Relaxed surfaces of Y23Ir20 (P-3m1)

Miller indices refer to the conventional cell with roughly a = 4.7 Å, c = 44.7 Å. A slab's termination, or an adsorbate's site, needn't be the most stable one. Unless it was free, the lattice is the bulk crystal's, which may come from another functional.

A (0001) slab (20 Ir and 23 Y atoms), relaxed in LDA with the first 33 atoms held:
43
Lattice="4.7229 0 0 -2.3614 4.0901 0 0 0 57.924" pbc="T T F"
Ir 0 0 12.483
Y 0 2.727 13.464
Ir 2.361 1.363 14.447
Y 0 0 15.416
Ir 0 2.727 16.386
Y 2.361 1.363 17.369
Ir 0 0 18.349
Y 0 2.727 19.308
Ir 2.361 1.363 20.316
Y 0 0 21.286
Ir 0 2.727 22.196
Y 2.361 1.363 23.182
Y 0 2.727 25.059
Ir 0 0 26.044
Y 2.361 1.363 26.993
Ir 0 2.727 27.96
Y 0 0 28.925
Ir 2.361 1.363 29.909
Y 0 2.727 30.885
Ir 0 0 31.875
Y 2.361 1.363 32.83
Ir 0 2.727 33.811
Y 0 0 34.8
Ir 2.361 1.363 35.741
Y 0 2.727 36.72
Y 2.361 1.363 38.612
Ir 0 2.727 39.592
Y 0 0 40.532
Ir 2.361 1.363 41.521
Y 0 2.727 42.502
Ir 0 0 43.458
Y 2.361 1.363 44.448
Ir 0 2.727 45.423
Y 0 2.727 7.68
Ir 2.361 1.363 8.664
Y 0 0 9.557
Ir 0 2.727 10.481
Y 2.361 1.363 11.507
Y 0 0 46.402
Ir 2.361 1.363 47.427
Y 0 2.727 48.351
Ir 0 0 49.244
Y 2.361 1.363 50.228

A (11-22) slab (100 Ir and 115 Y atoms), relaxed in LDA with the first 77 atoms held:
215
Lattice="8.1803 0 0 0 44.75 0 0 0 26.946" pbc="T T F"
Ir 4.09 2.169 11.434
Y 0 24.477 11.427
Y 6.817 3.123 11.535
Ir 5.454 25.461 11.532
Ir 1.363 4.125 11.642
Y 2.727 26.436 11.635
Y 4.09 5.089 11.744
Ir 0 27.386 11.736
Ir 6.817 5.994 11.84
Y 5.454 28.371 11.84
Y 1.363 6.975 11.944
Ir 2.727 29.341 11.943
Y 0 30.319 12.047
Y 6.817 8.841 12.142
Ir 5.454 31.279 12.149
Ir 4.09 9.821 12.246
Y 1.363 10.764 12.347
Y 2.727 32.241 12.251
Ir 6.817 11.726 12.449
Ir 0 33.185 12.351
Y 5.454 34.165 12.455
Y 4.09 12.686 12.55
Ir 1.363 13.664 12.654
Y 2.727 36.03 12.653
Y 6.817 14.635 12.757
Ir 5.454 37.012 12.757
Ir 4.09 15.619 12.862
Y 0 37.916 12.854
Y 1.363 16.569 12.963
Ir 2.727 38.881 12.956
Ir 6.817 17.545 13.066
Y 5.454 39.883 13.062
Y 4.09 18.528 13.17
Ir 0 40.836 13.163
Ir 1.363 19.464 13.27
Y 2.727 41.812 13.267
Y 6.817 20.437 13.373
Ir 5.454 42.789 13.371
Y 0 43.753 13.473
Y 1.363 22.319 13.573
Ir 2.727 44.717 13.575
Y 5.454 0.945 13.679
Ir 6.817 23.293 13.676
Ir 0 1.92 13.783
Y 4.09 24.228 13.775
Y 2.727 2.873 13.884
Ir 1.363 25.211 13.88
Ir 5.454 3.875 13.99
Y 6.817 26.187 13.983
Y 0 4.84 14.092
Ir 4.09 27.137 14.084
Ir 2.727 5.745 14.188
Y 1.363 28.122 14.189
Y 5.454 6.726 14.293
Ir 6.817 29.092 14.292
Y 4.09 30.07 14.395
Y 2.727 8.592 14.491
Ir 1.363 31.03 14.497
Ir 0 9.571 14.595
Y 6.817 31.992 14.599
Y 5.454 10.515 14.695
Ir 4.09 32.936 14.7
Ir 2.727 11.477 14.797
Y 1.363 33.915 14.804
Y 0 12.437 14.899
Ir 5.454 13.415 15.003
Y 6.817 35.781 15.002
Y 2.727 14.385 15.106
Ir 1.363 36.762 15.106
Ir 0 15.37 15.21
Y 4.09 37.667 15.202
Y 5.454 16.32 15.311
Ir 6.817 38.632 15.304
Ir 2.727 17.296 15.414
Y 1.363 39.634 15.41
Y 0 18.279 15.519
Ir 4.09 40.587 15.512
Y 5.977 35.181 7.625
Y 0.733 11.515 7.655
Y 3.84 13.375 7.794
Y 2.997 36.875 7.893
Y 6.668 15.34 7.951
Ir 6.499 12.665 8.06
Y 0.122 38.645 8.078
Ir 1.176 14.195 8.151
Y 1.292 17.103 8.201
Ir 0.392 35.872 8.296
Y 5.523 40.525 8.268
Ir 3.963 16.161 8.375
Y 4.058 18.935 8.425
Ir 5.681 37.633 8.356
Ir 2.815 39.55 8.467
Y 2.764 42.428 8.478
Ir 6.757 18.139 8.564
Y 6.876 20.918 8.597
Ir 0.042 41.433 8.648
Y 0.033 44.319 8.683
Ir 1.319 20.022 8.769
Y 1.305 22.92 8.798
Ir 5.497 43.338 8.836
Y 5.484 1.447 8.899
Ir 2.768 0.515 9.059
Y 2.761 3.352 9.139
Y 4.119 24.872 9.064
Ir 6.848 23.743 9.167
Ir 0.049 2.443 9.261
Ir 1.408 25.681 9.343
Y 6.856 26.723 9.257
Y 0.022 5.237 9.361
Y 1.403 28.604 9.421
Ir 5.533 4.389 9.456
Y 5.34 7.088 9.572
Ir 4.132 27.627 9.565
Ir 2.725 6.263 9.703
Y 2.454 9.106 9.683
Y 4.156 30.505 9.678
Y 1.896 34.173 9.721
Ir 6.845 29.588 9.772
Y 5.397 11.031 9.917
Ir 2.621 11.943 9.903
Y 7.063 32.422 9.888
Ir 8.143 10.177 9.999
Ir 1.478 31.38 9.974
Ir 4.363 35.436 10.052
Y 8.094 13.056 10.296
Ir 5.354 13.97 10.295
Y 2.664 14.899 10.443
Ir 8.138 15.959 10.446
Ir 1.518 37.31 10.434
Y 7.071 36.209 10.485
Y 5.421 16.833 10.65
Y 4.181 38.284 10.561
Ir 6.903 39.192 10.575
Ir 2.694 17.82 10.662
Y 1.402 40.196 10.737
Y 8.176 18.804 10.848
Ir 4.121 41.178 10.752
Ir 5.421 19.735 10.857
Y 6.84 42.106 10.925
Y 2.723 20.717 10.988
Ir 1.384 43.089 10.96
Y 4.11 44.027 11.131
Ir 6.836 0.256 11.168
Y 5.45 22.571 11.192
Y 1.372 1.197 11.344
Ir 2.75 23.564 11.26
Y 6.808 41.559 15.602
Ir 5.43 19.192 15.686
Y 2.73 20.186 15.754
Ir 1.344 42.5 15.778
Y 4.07 43.479 15.815
Y 1.34 0.651 16.021
Y 5.457 22.039 15.958
Ir 6.797 44.417 15.986
Ir 2.76 23.021 16.089
Y 0.005 23.952 16.097
Ir 4.059 1.578 16.194
Y 6.778 2.56 16.209
Ir 5.486 24.936 16.284
Y 2.759 25.923 16.296
Ir 1.278 3.564 16.371
Y 3.999 4.473 16.385
Ir 6.663 5.446 16.512
Y 1.109 6.547 16.461
Ir 0.042 26.797 16.5
Y 5.517 27.857 16.503
Y 0.087 29.701 16.65
Ir 2.826 28.786 16.651
Ir 3.818 7.32 16.894
Ir 0.038 32.579 16.947
Ir 6.703 11.376 16.971
Ir 5.56 30.813 17.043
Y 2.783 31.725 17.029
Y 1.118 10.334 17.058
Y 6.284 8.583 17.225
Ir 1.335 13.168 17.174
Ir 5.455 36.493 17.243
Y 4.025 12.251 17.268
Y 5.727 33.65 17.263
Ir 4.049 15.129 17.381
Y 2.841 35.668 17.374
Y 6.778 14.152 17.525
Ir 2.647 38.367 17.49
Ir 6.772 17.075 17.603
Y 8.158 37.519 17.585
Y 1.324 16.034 17.689
Ir 8.131 40.313 17.685
Ir 1.332 19.013 17.778
Y 5.42 39.404 17.807
Y 4.062 17.885 17.882
Ir 5.412 42.241 17.887
Y 2.697 41.309 18.047
Y 6.875 19.836 18.148
Ir 2.683 44.168 18.11
Ir 6.861 22.734 18.177
Ir 8.138 1.324 18.298
Y 1.304 21.838 18.349
Y 8.147 43.187 18.263
Ir 1.423 24.617 18.382
Y 5.416 0.328 18.468
Ir 5.366 3.207 18.479
Y 4.123 23.821 18.521
Ir 2.499 5.123 18.59
Ir 4.217 26.595 18.571
Y 2.657 2.232 18.678
Ir 7.788 6.884 18.65
Y 6.888 25.653 18.745
Ir 7.004 28.561 18.795
Y 8.058 4.111 18.868
Ir 1.681 30.091 18.886
Y 1.512 27.417 18.995
Y 5.183 5.881 19.053
Y 4.34 29.381 19.152
Y 2.204 7.576 19.321
Y 7.447 31.241 19.291

A (11-20) slab (100 Ir and 115 Y atoms), relaxed in LDA with the first 43 atoms held:
215
Lattice="8.1803 0 0 0 44.5001 0 0 0 24.7458" pbc="T T F"
Y 4.09 0 12.373
Ir 6.817 0.97 12.373
Y 1.363 1.953 12.373
Ir 4.09 2.933 12.373
Y 6.817 3.892 12.373
Ir 1.363 4.9 12.373
Y 4.09 5.87 12.373
Ir 6.817 6.779 12.373
Y 1.363 7.766 12.373
Y 6.817 9.642 12.373
Ir 4.09 10.628 12.373
Y 1.363 11.577 12.373
Ir 6.817 12.544 12.373
Y 4.09 13.509 12.373
Ir 1.363 14.493 12.373
Y 6.817 15.469 12.373
Ir 4.09 16.459 12.373
Y 1.363 17.414 12.373
Ir 6.817 18.395 12.373
Y 4.09 19.384 12.373
Ir 1.363 20.325 12.373
Y 6.817 21.304 12.373
Y 1.363 23.196 12.373
Ir 6.817 24.175 12.373
Y 4.09 25.116 12.373
Ir 1.363 26.105 12.373
Y 6.817 27.086 12.373
Ir 4.09 28.041 12.373
Y 1.363 29.031 12.373
Ir 6.817 30.007 12.373
Y 4.09 30.991 12.373
Ir 1.363 31.956 12.373
Y 6.817 32.923 12.373
Ir 4.09 33.872 12.373
Y 1.363 34.858 12.373
Y 6.817 36.734 12.373
Ir 1.363 37.721 12.373
Y 4.09 38.63 12.373
Ir 6.817 39.6 12.373
Y 1.363 40.608 12.373
Ir 4.09 41.567 12.373
Y 6.817 42.548 12.373
Ir 1.363 43.53 12.373
Y 6.297 9.761 7.403
Y 1.883 34.739 7.403
Y 4.09 0 7.565
Y 1.364 1.931 7.563
Y 6.807 3.88 7.575
Y 4.028 5.789 7.615
Y 1.132 11.691 7.601
Y 3.983 13.556 7.559
Y 6.749 15.459 7.568
Y 1.292 17.397 7.583
Y 4.062 19.241 7.612
Y 6.886 21.208 7.583
Y 1.295 23.292 7.583
Y 4.118 25.259 7.612
Y 6.889 27.103 7.583
Y 1.431 29.041 7.568
Y 4.198 30.945 7.559
Y 7.048 32.809 7.601
Y 4.152 38.711 7.615
Y 1.373 40.62 7.575
Y 6.816 42.569 7.563
Y 1.083 7.705 7.715
Y 7.097 36.795 7.715
Ir 6.824 0.99 7.809
Ir 4.111 2.956 7.821
Ir 1.371 4.944 7.846
Ir 6.67 12.553 7.819
Ir 1.287 14.529 7.839
Ir 4.013 16.476 7.826
Ir 6.745 18.402 7.829
Ir 1.327 20.374 7.85
Ir 6.853 24.126 7.85
Ir 1.436 26.098 7.829
Ir 4.167 28.024 7.826
Ir 6.894 29.971 7.839
Ir 1.51 31.947 7.819
Ir 6.81 39.556 7.846
Ir 4.069 41.544 7.821
Ir 1.356 43.51 7.809
Ir 6.696 6.871 7.877
Ir 3.781 10.74 7.936
Ir 4.399 33.76 7.936
Ir 1.485 37.63 7.877
Ir 2.727 0.969 9.933
Ir 8.178 2.926 9.935
Ir 8.051 10.552 9.891
Ir 5.411 14.496 9.934
Ir 8.149 16.455 9.946
Ir 5.425 20.311 9.947
Ir 2.755 24.189 9.947
Ir 0.032 28.045 9.946
Ir 2.769 30.004 9.934
Ir 0.129 33.948 9.891
Ir 0.002 41.574 9.935
Ir 5.453 43.531 9.933
Y 0 0 10
Y 5.454 1.941 10.008
Y 2.717 3.864 10.023
Ir 5.426 4.896 9.952
Y 8.129 5.816 10.049
Ir 2.693 6.775 9.97
Y 5.394 7.795 10.039
Y 2.567 9.642 10.013
Y 5.376 11.6 10.038
Ir 2.655 12.571 9.972
Y 8.121 13.514 10.027
Y 2.69 15.47 10.024
Y 5.433 17.39 10.03
Ir 2.7 18.39 9.959
Y 8.172 19.365 10.028
Y 2.723 21.315 9.971
Y 5.457 23.185 9.971
Y 0.008 25.135 10.028
Ir 5.48 26.11 9.959
Y 2.747 27.11 10.03
Y 5.49 29.031 10.024
Y 0.06 30.986 10.027
Ir 5.525 31.929 9.972
Y 2.805 32.9 10.038
Y 5.613 34.858 10.013
Y 2.786 36.706 10.039
Ir 5.487 37.726 9.97
Y 0.052 38.684 10.049
Ir 2.755 39.604 9.952
Y 5.464 40.636 10.023
Y 2.726 42.559 10.008
Y 0 0 14.746
Y 5.454 1.941 14.738
Y 2.717 3.864 14.723
Y 8.129 5.816 14.697
Y 5.394 7.795 14.707
Y 2.567 9.642 14.733
Y 5.376 11.6 14.708
Y 8.121 13.514 14.718
Y 2.69 15.47 14.722
Y 5.433 17.39 14.716
Y 8.172 19.365 14.718
Y 0.008 25.135 14.718
Y 2.747 27.11 14.716
Y 5.49 29.031 14.722
Y 0.06 30.986 14.718
Y 2.805 32.9 14.708
Y 5.613 34.858 14.733
Y 2.786 36.706 14.707
Y 0.052 38.684 14.697
Y 5.464 40.636 14.723
Y 2.726 42.559 14.738
Ir 2.727 0.969 14.813
Ir 8.178 2.926 14.811
Ir 5.426 4.896 14.794
Ir 2.693 6.775 14.776
Ir 2.655 12.571 14.774
Ir 5.411 14.496 14.812
Ir 8.149 16.455 14.8
Ir 2.7 18.39 14.787
Ir 5.425 20.311 14.799
Y 2.723 21.315 14.775
Y 5.457 23.185 14.775
Ir 2.755 24.189 14.799
Ir 5.48 26.11 14.787
Ir 0.032 28.045 14.8
Ir 2.769 30.004 14.812
Ir 5.525 31.929 14.774
Ir 5.487 37.726 14.776
Ir 2.755 39.604 14.794
Ir 0.002 41.574 14.811
Ir 5.453 43.531 14.813
Ir 8.051 10.552 14.854
Ir 0.129 33.948 14.854
Ir 3.781 10.74 16.81
Ir 4.399 33.76 16.81
Ir 6.824 0.99 16.937
Ir 4.111 2.956 16.925
Ir 1.371 4.944 16.899
Ir 6.696 6.871 16.869
Ir 6.67 12.553 16.927
Ir 1.287 14.529 16.907
Ir 4.013 16.476 16.92
Ir 6.745 18.402 16.916
Ir 1.327 20.374 16.896
Ir 6.853 24.126 16.896
Ir 1.436 26.098 16.916
Ir 4.167 28.024 16.92
Ir 6.894 29.971 16.907
Ir 1.51 31.947 16.927
Ir 1.485 37.63 16.869
Ir 6.81 39.556 16.899
Ir 4.069 41.544 16.925
Ir 1.356 43.51 16.937
Y 1.083 7.705 17.031
Y 7.097 36.795 17.031
Y 4.028 5.789 17.131
Y 1.132 11.691 17.145
Y 4.062 19.241 17.133
Y 4.118 25.259 17.133
Y 7.048 32.809 17.145
Y 4.152 38.711 17.131
Y 4.09 0 17.181
Y 1.364 1.931 17.183
Y 6.807 3.88 17.171
Y 3.983 13.556 17.186
Y 6.749 15.459 17.178
Y 1.292 17.397 17.163
Y 6.886 21.208 17.163
Y 1.295 23.292 17.163
Y 6.889 27.103 17.163
Y 1.431 29.041 17.178
Y 4.198 30.945 17.186
Y 1.373 40.62 17.171
Y 6.816 42.569 17.183
Y 6.297 9.761 17.342
Y 1.883 34.739 17.342

A (11-21) slab (100 Ir and 115 Y atoms), relaxed in LDA with the first 77 atoms held:
215
Lattice="8.1803 0 0 4.0901 44.5627 0 0 0 26.9912" pbc="T T F"
Ir 2.727 18.119 11.394
Y 8.18 19.106 11.447
Ir 5.454 20.046 11.497
Y 2.727 21.024 11.549
Y 5.454 22.913 11.649
Ir 2.727 23.891 11.701
Y 8.18 24.831 11.751
Ir 5.454 25.818 11.803
Y 2.727 26.798 11.855
Ir 8.18 27.752 11.906
Y 5.454 28.74 11.958
Ir 2.727 29.715 12.01
Y 8.18 30.697 12.062
Ir 5.454 31.661 12.113
Y 10.907 32.627 12.164
Ir 8.18 33.574 12.215
Y 5.454 34.558 12.267
Y 10.907 36.432 12.366
Ir 5.454 37.417 12.419
Y 8.18 38.326 12.467
Ir 10.907 39.294 12.518
Y 5.454 40.301 12.572
Ir 8.18 41.258 12.622
Y 10.907 42.238 12.674
Ir 5.454 43.219 12.726
Ir 6.817 0.593 12.829
Y 8.18 44.187 12.778
Y 1.363 1.574 12.881
Ir 4.09 2.554 12.933
Y 6.817 3.511 12.984
Ir 1.363 4.517 13.037
Y 4.09 5.486 13.089
Ir 6.817 6.394 13.137
Y 1.363 7.38 13.189
Y 6.817 9.253 13.289
Ir 4.09 10.237 13.341
Y 1.363 11.185 13.391
Ir 6.817 12.151 13.443
Y 4.09 13.115 13.494
Ir 1.363 14.097 13.546
Y 6.817 15.072 13.598
Ir 4.09 16.06 13.65
Y 9.544 17.014 13.701
Ir 6.817 17.994 13.753
Y 4.09 18.981 13.805
Ir 9.544 19.921 13.855
Y 6.817 20.899 13.907
Y 9.544 22.788 14.007
Ir 6.817 23.766 14.059
Y 4.09 24.705 14.109
Ir 9.544 25.693 14.161
Y 6.817 26.673 14.213
Ir 4.09 27.627 14.264
Y 9.544 28.615 14.316
Ir 6.817 29.59 14.368
Y 4.09 30.572 14.42
Ir 9.544 31.536 14.471
Y 6.817 32.502 14.522
Ir 4.09 33.449 14.573
Y 9.544 34.433 14.625
Y 6.817 36.307 14.724
Ir 9.544 37.292 14.777
Y 4.09 38.201 14.825
Ir 6.817 39.169 14.876
Y 9.544 40.176 14.93
Ir 4.09 41.133 14.981
Y 6.817 42.112 15.032
Ir 9.544 43.094 15.085
Y 4.09 44.062 15.136
Ir 2.727 0.468 15.187
Y 5.454 1.449 15.239
Ir 8.18 2.428 15.291
Y 2.727 3.386 15.342
Ir 5.454 4.392 15.396
Y 8.18 5.361 15.447
Ir 2.727 6.269 15.495
Y 5.454 7.255 15.547
Y 8.513 38.685 7.75
Y 5.612 40.75 7.753
Y 10.961 42.562 7.862
Y 8.208 44.474 7.969
Y 1.387 1.864 8.066
Ir 5.685 37.963 8.084
Ir 11.144 39.692 8.069
Ir 8.287 41.511 8.097
Y 6.819 3.791 8.186
Ir 5.479 43.558 8.178
Ir 6.845 0.922 8.27
Y 4.034 5.686 8.332
Y 6.294 9.645 8.332
Y 3.796 36.081 8.347
Ir 4.132 2.849 8.388
Ir 1.38 4.828 8.515
Y 1.086 7.58 8.519
Y 1.131 11.564 8.631
Ir 6.695 6.748 8.652
Y 3.983 13.427 8.69
Y 6.756 15.326 8.801
Ir 3.779 10.597 8.914
Ir 6.667 12.413 8.898
Y 9.485 17.259 8.928
Ir 9.468 14.385 9.021
Ir 4.019 16.335 9.122
Y 4.07 19.104 9.079
Y 6.876 21.074 9.138
Ir 6.746 18.259 9.218
Y 9.486 23.117 9.244
Ir 9.516 20.224 9.35
Y 4.109 25.088 9.39
Ir 6.842 23.949 9.548
Y 6.861 26.935 9.459
Ir 9.603 25.907 9.614
Y 9.563 28.851 9.552
Y 4.078 30.798 9.639
Ir 4.139 27.868 9.714
Ir 6.814 29.797 9.818
Y 6.814 32.607 9.754
Ir 9.539 31.706 9.905
Y 9.611 34.502 9.908
Ir 4.108 33.774 9.981
Y 6.9 36.573 10.01
Ir 9.706 37.404 9.965
Ir 6.937 39.474 10.142
Y 4.162 38.654 10.208
Ir 4.128 41.497 10.209
Y 9.599 40.471 10.25
Y 6.856 42.412 10.322
Ir 9.573 43.382 10.288
Ir 2.747 0.755 10.389
Y 4.103 44.364 10.416
Y 5.464 1.713 10.521
Ir 8.187 2.711 10.496
Y 2.725 3.628 10.638
Ir 5.432 4.664 10.617
Ir 2.694 6.532 10.734
Y 8.133 5.575 10.768
Y 5.391 7.545 10.867
Y 2.563 9.386 10.929
Ir 8.046 10.305 10.862
Ir 2.653 12.312 11.045
Y 5.372 11.338 11.061
Ir 5.412 14.234 11.111
Y 8.121 13.25 11.153
Ir 8.157 16.193 11.229
Y 2.694 15.199 11.256
Y 5.45 17.117 11.368
Y 2.597 9.122 15.628
Y 5.383 11.076 15.727
Ir 8.062 10.019 15.806
Ir 2.663 12.041 15.842
Y 8.124 12.989 15.834
Y 2.69 14.938 15.944
Ir 5.413 13.961 15.979
Y 5.43 16.855 16.038
Ir 8.148 15.918 16.072
Y 8.165 18.827 16.145
Ir 2.695 17.847 16.168
Ir 5.419 19.759 16.281
Y 2.717 20.762 16.308
Y 5.453 22.619 16.394
Y 8.19 24.558 16.446
Ir 2.758 23.617 16.487
Y 2.75 26.527 16.545
Ir 5.484 25.524 16.572
Ir 8.217 27.428 16.688
Y 5.496 28.446 16.651
Y 8.248 30.356 16.736
Ir 2.782 29.399 16.793
Y 11.055 32.32 16.805
Ir 5.573 31.345 16.862
Ir 5.511 37.213 16.915
Ir 8.38 33.214 17.089
Y 11.118 36.239 17.088
Ir 10.879 39.007 17.058
Y 8.213 38.166 17.22
Ir 8.156 41.005 17.161
Y 5.853 34.369 17.27
Y 5.448 40.101 17.336
Ir 5.44 42.974 17.269
Ir 6.828 0.375 17.369
Y 10.892 42.015 17.436
Ir 4.124 2.353 17.474
Y 8.179 43.943 17.539
Y 1.37 1.303 17.641
Ir 1.407 4.347 17.583
Y 6.83 3.245 17.741
Ir 6.755 6.251 17.669
Y 4.069 5.154 17.829
Ir 3.788 10.088 17.783
Y 1.152 7.098 17.867
Ir 6.678 11.91 17.991
Ir 1.29 13.877 18.076
Y 1.144 11.032 18.152
Ir 4.014 15.816 18.194
Y 6.313 9.102 18.267
Y 3.987 12.888 18.302
Ir 6.742 17.738 18.293
Y 6.749 14.794 18.395
Ir 9.497 19.703 18.378
Y 9.469 16.726 18.484
Y 4.056 18.565 18.555
Ir 6.849 23.426 18.572
Y 6.869 20.521 18.692
Ir 9.619 25.373 18.703
Y 9.469 22.576 18.803
Ir 4.176 27.283 18.799
Y 4.118 24.522 18.868
Ir 6.909 29.179 18.899
Y 6.883 26.347 19.002
Ir 9.689 31.09 18.997
Ir 4.396 32.89 18.964
Y 9.615 28.231 19.131
Y 4.186 30.127 19.229
Y 7.022 31.9 19.333
Y 9.976 33.609 19.529

A (11-22) slab (100 Ir and 115 Y atoms), relaxed in LDA with the first 81 atoms held:
215
Lattice="8.1803 0 0 0 44.75 0 0 0 27.3542" pbc="T T F"
Y 5.454 1.443 11.535
Ir 6.817 23.791 11.532
Ir 0 2.418 11.638
Y 4.09 24.727 11.631
Y 2.727 3.372 11.74
Ir 1.363 25.71 11.736
Ir 5.454 4.374 11.846
Y 6.817 26.686 11.839
Y 0 5.338 11.948
Ir 4.09 27.636 11.94
Ir 2.727 6.243 12.044
Y 1.363 28.62 12.045
Y 5.454 7.224 12.149
Ir 6.817 29.59 12.148
Y 2.727 9.09 12.347
Y 4.09 30.569 12.251
Ir 1.363 31.529 12.353
Ir 0 10.07 12.451
Y 6.817 32.49 12.455
Y 5.454 11.014 12.551
Ir 4.09 33.434 12.555
Ir 2.727 11.975 12.653
Y 1.363 34.414 12.659
Y 0 12.935 12.755
Ir 5.454 13.914 12.858
Y 6.817 36.279 12.857
Y 2.727 14.884 12.961
Ir 1.363 37.261 12.962
Ir 0 15.868 13.066
Y 4.09 38.166 13.058
Y 5.454 16.818 13.167
Ir 6.817 39.13 13.16
Ir 2.727 17.794 13.27
Y 1.363 40.132 13.266
Y 0 18.777 13.375
Ir 4.09 41.086 13.368
Ir 5.454 19.713 13.474
Y 6.817 42.061 13.471
Y 2.727 20.687 13.577
Ir 1.363 43.038 13.575
Y 4.09 44.002 13.677
Ir 6.817 0.217 13.779
Y 5.454 22.568 13.777
Y 1.363 1.194 13.883
Ir 2.727 23.542 13.88
Ir 4.09 2.169 13.987
Y 0 24.477 13.98
Y 6.817 3.123 14.088
Ir 5.454 25.461 14.084
Ir 1.363 4.125 14.194
Y 2.727 26.436 14.188
Y 4.09 5.089 14.297
Ir 0 27.386 14.288
Ir 6.817 5.994 14.393
Y 5.454 28.371 14.393
Y 1.363 6.975 14.497
Ir 2.727 29.341 14.496
Y 0 30.319 14.6
Y 6.817 8.841 14.695
Ir 5.454 31.279 14.702
Ir 4.09 9.821 14.799
Y 2.727 32.241 14.804
Y 1.363 10.764 14.899
Ir 0 33.185 14.904
Ir 6.817 11.726 15.001
Y 5.454 34.165 15.008
Y 4.09 12.686 15.103
Ir 1.363 13.664 15.207
Y 2.727 36.03 15.206
Y 6.817 14.635 15.31
Ir 5.454 37.012 15.31
Ir 4.09 15.619 15.414
Y 0 37.916 15.406
Y 1.363 16.569 15.515
Ir 2.727 38.881 15.508
Ir 6.817 17.545 15.619
Y 5.454 39.883 15.615
Y 4.09 18.528 15.723
Ir 0 40.836 15.716
Ir 1.363 19.464 15.822
Y 2.727 41.812 15.819
Y 2.294 10.172 7.489
Y 5.248 11.865 7.776
Y 8.083 13.629 7.975
Ir 7.875 10.856 8.094
Ir 2.582 12.659 8.155
Y 2.652 15.518 8.171
Ir 5.36 14.558 8.354
Y 5.382 17.389 8.4
Y 4.426 38.774 8.36
Y 1.528 40.834 8.478
Ir 8.091 16.445 8.552
Y 8.143 19.204 8.63
Ir 2.644 18.347 8.75
Ir 1.585 38.039 8.659
Ir 7.06 39.734 8.731
Y 6.874 42.617 8.681
Y 2.784 21.141 8.801
Y 7.871 36.159 8.809
Ir 4.202 41.571 8.866
Y 4.121 44.527 8.889
Ir 5.409 20.283 8.981
Y 5.391 23.171 9.019
Y 1.397 1.721 9.108
Ir 1.393 43.615 9.056
Ir 6.861 0.76 9.252
Y 6.825 3.593 9.335
Y 0.016 25.121 9.282
Ir 2.749 23.982 9.376
Ir 4.133 2.689 9.465
Y 2.77 26.956 9.453
Y 4.057 5.517 9.559
Ir 5.51 25.926 9.553
Y 5.472 28.862 9.647
Ir 1.394 4.675 9.674
Y 6.414 9.296 9.71
Y 1.151 7.433 9.798
Ir 0.046 27.876 9.759
Y 8.166 30.803 9.838
Ir 6.761 6.446 9.914
Ir 3.887 10.435 9.948
Ir 2.721 29.794 9.964
Y 2.724 32.6 10.048
Ir 5.447 31.693 10.151
Y 1.215 11.314 10.28
Ir 6.697 12.29 10.274
Ir 0.021 33.762 10.334
Y 5.523 34.484 10.302
Ir 1.307 14.228 10.446
Y 4.022 13.269 10.452
Y 2.803 36.543 10.505
Ir 5.614 37.378 10.51
Y 6.775 15.172 10.638
Ir 4.052 16.189 10.655
Y 1.336 17.081 10.845
Y 0.075 38.608 10.824
Ir 2.849 39.43 10.796
Ir 6.782 18.081 10.871
Y 4.075 19.042 11.048
Y 5.512 40.416 10.956
Ir 0.038 41.443 10.971
Ir 1.326 19.98 11.059
Y 2.767 42.355 11.132
Y 6.806 20.963 11.207
Ir 5.485 43.321 11.156
Y 0.014 44.287 11.335
Ir 2.746 0.504 11.368
Y 1.356 22.812 11.398
Y 6.825 20.443 15.956
Ir 5.434 42.751 15.986
Y 8.166 43.718 16.02
Y 1.374 22.291 16.148
Y 5.413 0.9 16.222
Ir 2.696 44.684 16.198
Ir 6.854 23.275 16.295
Y 4.105 24.213 16.306
Ir 8.143 1.812 16.383
Y 2.668 2.839 16.399
Y 8.106 4.647 16.531
Ir 1.398 25.174 16.483
Y 6.844 26.174 16.509
Ir 5.331 3.825 16.558
Ir 4.129 27.065 16.699
Y 1.406 28.082 16.716
Ir 2.566 5.877 16.844
Y 5.377 6.712 16.849
Ir 6.873 29.026 16.908
Y 4.159 29.985 16.902
Ir 8.159 9.492 17.02
Y 2.657 8.77 17.052
Ir 1.484 30.964 17.08
Y 6.965 31.941 17.075
Ir 2.734 11.562 17.203
Y 5.456 10.654 17.306
Ir 5.459 13.461 17.391
Ir 4.293 32.82 17.406
Ir 1.419 36.809 17.44
Y 0.014 12.451 17.517
Ir 8.134 15.378 17.596
Y 1.766 33.959 17.644
Y 7.03 35.821 17.556
Y 2.708 14.393 17.707
Ir 6.786 38.579 17.681
Ir 2.671 17.329 17.801
Y 4.124 37.738 17.796
Y 5.41 16.298 17.901
Ir 4.047 40.566 17.889
Ir 5.431 19.273 17.978
Y 1.356 39.662 18.019
Y 8.164 18.134 18.073
Ir 1.32 42.495 18.102
Y 6.783 41.534 18.246
Y 2.789 20.083 18.335
Ir 6.788 44.39 18.298
Ir 2.772 22.972 18.373
Ir 3.979 1.684 18.489
Y 0.31 7.096 18.545
Y 4.059 43.477 18.466
Ir 1.12 3.52 18.623
Y 5.396 22.114 18.554
Ir 5.536 24.908 18.605
Y 1.307 0.637 18.673
Ir 6.595 5.216 18.695
Y 0.037 24.051 18.724
Ir 0.089 26.809 18.802
Y 6.652 2.42 18.876
Y 3.754 4.481 18.995
Y 2.798 25.866 18.954
Ir 2.82 28.697 19
Y 5.528 27.737 19.183
Ir 5.598 30.596 19.199
Ir 0.306 32.398 19.261
Y 0.097 29.626 19.379
Y 2.932 31.389 19.578
Y 5.887 33.082 19.865
